Relaxed structures from a DFT study of Zn in place of Ga at the 180° domain wall on (10-10) in wurtzite GaN

They can include metastable forms and reference structures, such as a clean host or a free molecule. Learned potentials proposed many of the starting structures, and made any amorphous part.

The defect with the wall at one place (Ga107N108Zn, charge -1), relaxed in r2SCAN+rVV10:
216
Lattice="10.3488 0 0 0 9.5308 0 0.0003 1.5883 24.8542" pbc="T T T"
N 2.858 2.294 0.971
Ga 4.837 2.295 0.983
N 8.031 2.294 0.97
Ga 10.012 2.294 0.982
N 2.858 5.472 0.971
Ga 4.837 5.472 0.983
N 8.031 5.472 0.97
Ga 10.011 5.472 0.982
N 2.858 8.649 0.971
Ga 4.837 8.649 0.983
N 8.032 8.649 0.971
Ga 10.012 8.649 0.983
N 0.289 0.706 1.866
Ga 2.23 0.706 1.854
N 5.464 0.706 1.867
Ga 7.405 0.706 1.854
N 0.289 3.883 1.863
Ga 2.23 3.883 1.853
N 5.463 3.883 1.866
Ga 7.404 3.883 1.852
N 0.289 7.06 1.866
Ga 2.23 7.06 1.854
N 5.464 7.06 1.867
Ga 7.405 7.06 1.854
N 2.865 0.706 3.694
Ga 4.811 0.706 3.709
N 8.039 0.706 3.693
Ga 9.986 0.706 3.707
N 2.865 3.883 3.692
Ga 4.81 3.883 3.707
N 8.039 3.883 3.691
Ga 9.985 3.883 3.703
N 2.865 7.06 3.694
Ga 4.811 7.06 3.709
N 8.039 7.06 3.693
Ga 9.986 7.06 3.707
N 0.278 2.297 4.605
Ga 2.228 2.295 4.614
N 5.452 2.295 4.611
Ga 7.403 2.295 4.614
N 0.278 5.469 4.605
Ga 2.228 5.471 4.614
N 5.452 5.471 4.611
Ga 7.403 5.471 4.614
N 0.278 8.649 4.608
Ga 2.228 8.649 4.617
N 5.453 8.649 4.612
Ga 7.404 8.649 4.616
N 2.866 2.296 6.442
N 8.038 2.296 6.442
Ga 9.988 2.297 6.45
N 2.866 5.471 6.442
N 8.038 5.47 6.442
Ga 9.988 5.47 6.45
N 2.865 8.649 6.446
N 8.041 8.649 6.443
Ga 4.814 2.295 6.455
Ga 4.814 5.472 6.455
Ga 4.814 8.649 6.457
Ga 9.992 8.649 6.456
N 0.277 0.715 7.347
N 0.277 7.052 7.347
Ga 2.223 0.708 7.37
N 5.454 0.707 7.36
Ga 7.405 0.706 7.369
N 0.278 3.883 7.36
Ga 2.227 3.883 7.367
N 5.452 3.883 7.364
Ga 7.402 3.883 7.368
Ga 2.223 7.059 7.37
N 5.455 7.059 7.36
Ga 7.405 7.06 7.369
N 2.873 0.712 9.193
Ga 4.816 0.706 9.206
N 8.04 0.707 9.193
Ga 9.997 0.693 9.208
N 2.866 3.883 9.195
Ga 4.816 3.883 9.209
N 8.04 3.883 9.195
Ga 9.992 3.883 9.209
N 2.873 7.054 9.193
Ga 4.816 7.06 9.206
N 8.04 7.059 9.193
Ga 9.997 7.073 9.208
N 0.303 8.649 10.044
N 0.276 2.295 10.113
Ga 2.22 2.293 10.111
N 5.455 2.296 10.117
Ga 7.404 2.291 10.112
N 0.276 5.471 10.113
Ga 2.22 5.474 10.111
N 5.455 5.471 10.117
Ga 7.403 5.475 10.112
Ga 2.211 8.649 10.107
N 5.445 8.649 10.108
Ga 7.401 8.649 10.123
N 2.879 2.298 11.941
N 8.046 2.295 11.945
N 2.879 5.468 11.941
N 8.046 5.471 11.945
N 2.878 8.649 11.942
N 7.98 8.649 11.941
Ga 4.813 2.295 11.965
Ga 9.994 2.282 11.971
Ga 4.813 5.472 11.965
Ga 9.993 5.484 11.971
Ga 4.817 8.649 11.963
Zn 9.986 8.648 11.961
N 0.262 3.883 12.84
Ga 2.236 3.883 12.823
N 5.446 3.883 12.844
Ga 7.426 3.883 12.827
Ga 2.225 7.062 12.825
N 5.433 7.054 12.849
Ga 7.426 7.072 12.823
Ga 2.225 10.236 12.825
N 5.433 10.243 12.849
Ga 7.426 10.225 12.823
N 0.286 7.009 12.874
N 0.286 10.288 12.874
Ga 0.335 3.883 14.776
N 2.318 3.883 14.775
Ga 5.516 3.883 14.781
N 7.495 3.883 14.777
Ga 0.341 7.054 14.775
N 2.332 7.064 14.786
Ga 5.512 7.059 14.78
N 7.491 7.058 14.778
Ga 0.341 10.244 14.775
N 2.332 10.233 14.786
Ga 5.512 10.238 14.78
N 7.491 10.239 14.778
Ga 2.946 2.293 15.648
Ga 8.125 2.293 15.649
Ga 2.946 5.473 15.648
Ga 8.125 5.473 15.649
Ga 8.129 8.649 15.642
N 4.89 2.298 15.677
N 10.063 2.3 15.688
N 4.89 5.469 15.677
N 10.063 5.466 15.688
Ga 2.952 8.649 15.653
N 4.896 8.649 15.678
N 10.067 8.649 15.678
Ga 0.368 2.297 17.508
N 2.315 2.296 17.505
Ga 5.542 2.295 17.505
N 7.488 2.295 17.504
Ga 0.368 5.469 17.508
N 2.315 5.47 17.505
Ga 5.542 5.471 17.505
N 7.488 5.471 17.504
Ga 0.368 8.649 17.501
N 2.315 8.649 17.509
Ga 5.546 8.649 17.504
N 7.491 8.648 17.501
Ga 2.951 3.883 18.411
N 4.901 3.883 18.424
Ga 8.126 3.883 18.41
N 10.075 3.883 18.43
Ga 2.951 7.06 18.409
N 4.901 7.06 18.422
Ga 8.127 7.061 18.408
N 10.077 7.06 18.424
Ga 2.951 10.237 18.409
N 4.902 10.237 18.422
Ga 8.127 10.237 18.408
N 10.077 10.237 18.424
Ga 0.364 3.883 20.257
N 2.315 3.883 20.256
Ga 5.538 3.883 20.254
N 7.488 3.883 20.255
Ga 0.364 7.06 20.253
N 2.314 7.059 20.255
Ga 5.539 7.06 20.252
N 7.489 7.06 20.253
Ga 0.364 10.237 20.253
N 2.315 10.238 20.255
Ga 5.539 10.237 20.252
N 7.489 10.237 20.253
Ga 2.956 2.295 21.159
N 4.902 2.294 21.172
Ga 8.13 2.294 21.158
N 10.076 2.294 21.174
Ga 2.956 5.472 21.159
N 4.902 5.472 21.172
Ga 8.13 5.472 21.158
N 10.076 5.472 21.174
Ga 2.956 8.649 21.158
N 4.902 8.649 21.172
Ga 8.13 8.649 21.157
N 10.076 8.649 21.173
Ga 0.362 2.294 23.014
N 2.303 2.295 22.999
Ga 5.536 2.294 23.013
N 7.477 2.294 22.998
Ga 0.362 5.472 23.014
N 2.303 5.472 22.999
Ga 5.536 5.472 23.013
N 7.477 5.472 22.998
Ga 0.362 8.649 23.013
N 2.303 8.649 22.998
Ga 5.536 8.649 23.012
N 7.477 8.649 22.997
Ga 2.929 3.883 23.884
N 4.909 3.883 23.894
Ga 8.104 3.883 23.883
N 10.083 3.883 23.894
Ga 2.929 7.06 23.884
N 4.909 7.06 23.894
Ga 8.104 7.06 23.883
N 10.083 7.061 23.894
Ga 2.929 10.237 23.884
N 4.909 10.237 23.895
Ga 8.104 10.237 23.883
N 10.083 10.237 23.895

The defect with the wall at one place (Ga107N108Zn, charge -1), relaxed in r2SCAN+rVV10:
216
Lattice="10.3488 0 0 0 9.5308 0 0.0003 1.5883 24.8542" pbc="T T T"
N 2.857 2.295 0.971
Ga 4.836 2.295 0.982
N 8.031 2.295 0.97
Ga 10.011 2.294 0.982
N 2.857 5.472 0.971
Ga 4.836 5.472 0.982
N 8.031 5.472 0.97
Ga 10.01 5.473 0.982
N 2.857 8.649 0.971
Ga 4.836 8.649 0.983
N 8.031 8.649 0.971
Ga 10.011 8.649 0.983
N 0.289 0.706 1.865
Ga 2.23 0.706 1.855
N 5.464 0.706 1.867
Ga 7.405 0.706 1.854
N 0.289 3.883 1.862
Ga 2.23 3.883 1.853
N 5.463 3.883 1.865
Ga 7.404 3.883 1.853
N 0.289 7.06 1.866
Ga 2.23 7.06 1.855
N 5.463 7.06 1.867
Ga 7.405 7.06 1.854
N 2.867 0.706 3.694
Ga 4.813 0.706 3.708
N 8.041 0.706 3.693
Ga 9.988 0.706 3.708
N 2.867 3.883 3.692
Ga 4.812 3.883 3.707
N 8.04 3.883 3.691
Ga 9.987 3.883 3.703
N 2.867 7.06 3.694
Ga 4.812 7.06 3.708
N 8.041 7.06 3.693
Ga 9.988 7.06 3.708
N 0.281 2.297 4.605
Ga 2.231 2.295 4.615
N 5.455 2.295 4.611
Ga 7.406 2.295 4.614
N 0.281 5.469 4.605
Ga 2.231 5.471 4.615
N 5.455 5.471 4.611
Ga 7.406 5.471 4.615
N 0.281 8.649 4.608
Ga 2.231 8.649 4.617
N 5.456 8.649 4.612
Ga 7.407 8.649 4.617
N 2.87 2.295 6.443
N 8.043 2.296 6.442
Ga 9.993 2.297 6.45
N 2.87 5.471 6.443
N 8.043 5.47 6.442
Ga 9.992 5.47 6.45
N 2.869 8.649 6.446
N 8.045 8.649 6.444
Ga 4.818 2.295 6.454
Ga 4.818 5.472 6.454
Ga 4.818 8.649 6.456
Ga 9.996 8.649 6.456
N 0.282 0.715 7.347
N 0.282 7.052 7.347
Ga 2.228 0.707 7.372
N 5.46 0.707 7.36
Ga 7.411 0.706 7.371
N 0.283 3.883 7.36
Ga 2.232 3.883 7.369
N 5.458 3.883 7.363
Ga 7.408 3.883 7.37
Ga 2.228 7.059 7.372
N 5.46 7.059 7.36
Ga 7.41 7.06 7.371
N 2.878 0.712 9.194
Ga 4.821 0.706 9.204
N 8.047 0.707 9.194
Ga 10.003 0.693 9.207
N 2.873 3.883 9.195
Ga 4.822 3.883 9.207
N 8.047 3.883 9.196
Ga 9.997 3.883 9.208
N 2.878 7.055 9.194
Ga 4.821 7.06 9.204
N 8.047 7.06 9.194
Ga 10.002 7.073 9.207
N 0.309 8.649 10.046
N 0.284 2.295 10.112
Ga 2.231 2.293 10.118
N 5.463 2.295 10.115
Ga 7.415 2.291 10.119
N 0.284 5.471 10.112
Ga 2.231 5.474 10.118
N 5.463 5.471 10.115
Ga 7.415 5.475 10.12
Ga 2.22 8.649 10.117
N 5.451 8.649 10.106
Ga 7.411 8.649 10.13
N 2.878 2.299 11.947
N 2.878 5.468 11.947
N 2.878 8.649 11.95
N 7.974 8.649 11.95
Ga 4.821 2.295 11.955
N 8.046 2.295 11.951
Ga 10.003 2.28 11.963
Ga 4.821 5.471 11.955
N 8.046 5.471 11.951
Ga 10.003 5.486 11.963
Ga 4.827 8.649 11.954
Zn 9.99 8.648 11.952
N 0.279 3.883 12.867
Ga 2.22 3.883 12.853
N 5.46 3.883 12.871
Ga 7.409 3.883 12.855
N 0.306 7.007 12.903
Ga 2.214 7.061 12.858
N 5.449 7.053 12.875
Ga 7.405 7.072 12.851
Ga 2.214 10.237 12.858
N 5.448 10.244 12.875
Ga 7.405 10.225 12.851
N 0.307 10.289 12.903
N 2.876 3.883 14.699
Ga 4.817 3.883 14.709
N 8.054 3.883 14.7
Ga 9.999 3.883 14.707
N 2.883 7.06 14.707
Ga 4.817 7.059 14.71
N 8.053 7.058 14.701
Ga 10.001 7.058 14.694
N 2.883 10.237 14.707
Ga 4.817 10.238 14.71
N 8.053 10.239 14.701
Ga 10.001 10.24 14.694
N 0.264 2.3 15.612
Ga 2.24 2.293 15.577
N 5.446 2.297 15.597
Ga 7.427 2.293 15.576
N 0.264 5.467 15.613
Ga 2.24 5.474 15.577
N 5.446 5.47 15.597
Ga 7.427 5.473 15.577
N 0.267 8.649 15.6
Ga 2.244 8.649 15.577
N 5.45 8.649 15.595
Ga 7.431 8.649 15.574
Ga 0.336 2.297 17.537
N 2.318 2.295 17.532
Ga 5.512 2.295 17.531
N 7.492 2.295 17.53
Ga 0.336 5.469 17.538
N 2.318 5.471 17.532
Ga 5.512 5.471 17.531
N 7.492 5.471 17.53
Ga 0.335 8.649 17.529
N 2.316 8.649 17.532
Ga 5.514 8.649 17.528
N 7.493 8.649 17.529
Ga 2.945 3.883 18.402
N 4.886 3.883 18.427
Ga 8.119 3.883 18.403
N 10.059 3.883 18.436
Ga 2.945 7.061 18.4
N 4.886 7.061 18.424
Ga 8.12 7.06 18.4
N 10.06 7.06 18.43
Ga 2.945 10.237 18.4
N 4.887 10.237 18.424
Ga 8.12 10.237 18.4
N 10.06 10.237 18.429
Ga 0.362 3.883 20.264
N 2.309 3.883 20.255
Ga 5.536 3.883 20.259
N 7.482 3.883 20.255
Ga 0.362 7.061 20.259
N 2.309 7.06 20.254
Ga 5.536 7.06 20.257
N 7.483 7.06 20.253
Ga 0.362 10.237 20.259
N 2.309 10.237 20.254
Ga 5.536 10.237 20.257
N 7.483 10.237 20.253
Ga 2.949 2.294 21.156
N 4.896 2.294 21.171
Ga 8.124 2.294 21.156
N 10.071 2.294 21.174
Ga 2.949 5.472 21.156
N 4.896 5.472 21.171
Ga 8.124 5.472 21.156
N 10.071 5.473 21.174
Ga 2.949 8.649 21.156
N 4.896 8.649 21.171
Ga 8.124 8.649 21.155
N 10.071 8.649 21.173
Ga 0.359 2.294 23.015
N 2.3 2.294 22.999
Ga 5.533 2.294 23.013
N 7.474 2.294 22.998
Ga 0.359 5.472 23.015
N 2.3 5.472 22.999
Ga 5.533 5.472 23.013
N 7.474 5.472 22.998
Ga 0.359 8.649 23.014
N 2.3 8.649 22.999
Ga 5.533 8.649 23.013
N 7.474 8.649 22.998
Ga 2.926 3.883 23.883
N 4.906 3.883 23.893
Ga 8.1 3.883 23.883
N 10.08 3.883 23.893
Ga 2.926 7.06 23.884
N 4.906 7.06 23.894
Ga 8.1 7.06 23.883
N 10.08 7.061 23.894
Ga 2.926 10.237 23.884
N 4.906 10.237 23.894
Ga 8.1 10.237 23.883
N 10.08 10.237 23.895
